Relaxed structures: Fm-3m Au(110) on Fm-3m Na2Te(110)

3 cells of Au(110) on 1 of Na2Te(110), with [1-1-2] along [1-10]; the film is strained by +1.4% and +1.4% in the plane and −1.8% along its normal. The learned potential PET-MAD placed the film on the substrate, for up to three pairs of terminations. DFT then relaxed up to 6 Å on each side of the interface, with the rest of the substrate held and the rest of the film rigid, and the same atoms of each slab alone.

The interface (Au24Na16Te8), relaxed in r2SCAN+rVV10:
48
Lattice="5.1078 0 0 0 7.2235 0 0 0 43.2" pbc="T T F"
Na 0.009 1.986 6.714
Te 2.564 3.611 6.652
Na 0.009 5.235 6.719
Te 5.107 0.002 9.092
Na 2.555 1.823 9.16
Na 2.553 5.4 9.156
Na 0 1.806 11.7
Te 2.554 3.612 11.7
Na 0 5.418 11.7
Te 0 0 14.254
Na 2.554 1.806 14.254
Na 2.554 5.418 14.254
Na 0 1.806 16.808
Te 2.554 3.612 16.808
Na 0 5.418 16.808
Te 0 0 19.362
Na 2.554 1.806 19.362
Na 2.554 5.418 19.362
Na 0.024 1.835 21.864
Te 2.565 3.601 21.904
Na 0.007 5.351 21.871
Na 2.689 1.746 24.381
Te 0.015 7.146 24.355
Na 2.374 5.267 24.672
Au 1.102 0.981 26.711
Au 4.557 5.645 26.667
Au 2.844 3.312 26.822
Au 3.644 0.887 28.034
Au 0.288 3.334 28.031
Au 1.998 5.742 27.999
Au 1.103 0.923 29.501
Au 4.551 5.723 29.488
Au 2.847 3.318 29.613
Au 3.695 0.88 30.921
Au 0.288 3.323 30.932
Au 1.98 5.752 30.908
Au 1.139 0.906 32.384
Au 2.841 3.313 32.384
Au 4.544 5.721 32.384
Au 3.693 0.904 33.757
Au 0.288 3.312 33.757
Au 1.99 5.72 33.757
Au 1.139 0.897 35.346
Au 2.842 3.305 35.346
Au 4.545 5.713 35.346
Au 3.694 0.897 36.541
Au 0.289 3.305 36.541
Au 1.992 5.713 36.541

The strained slab of Fm-3m Au(110) alone (Au24), relaxed in r2SCAN+rVV10:
24
Lattice="5.1078 0 0 0 7.2235 0 0 0 23.04" pbc="T T F"
Au 1.095 0.806 6.622
Au 2.85 3.25 6.617
Au 4.494 5.65 6.629
Au 3.655 0.849 7.827
Au 0.293 3.244 7.798
Au 1.956 5.654 7.859
Au 1.154 0.909 9.416
Au 2.84 3.313 9.417
Au 4.567 5.709 9.42
Au 3.708 0.907 10.768
Au 0.284 3.311 10.768
Au 2.003 5.729 10.778
Au 1.135 0.913 12.256
Au 2.838 3.321 12.256
Au 4.541 5.729 12.256
Au 3.689 0.911 13.629
Au 0.284 3.319 13.629
Au 1.987 5.727 13.629
Au 1.136 0.905 15.218
Au 2.838 3.312 15.218
Au 4.541 5.72 15.218
Au 3.691 0.904 16.414
Au 0.286 3.312 16.414
Au 1.988 5.72 16.414
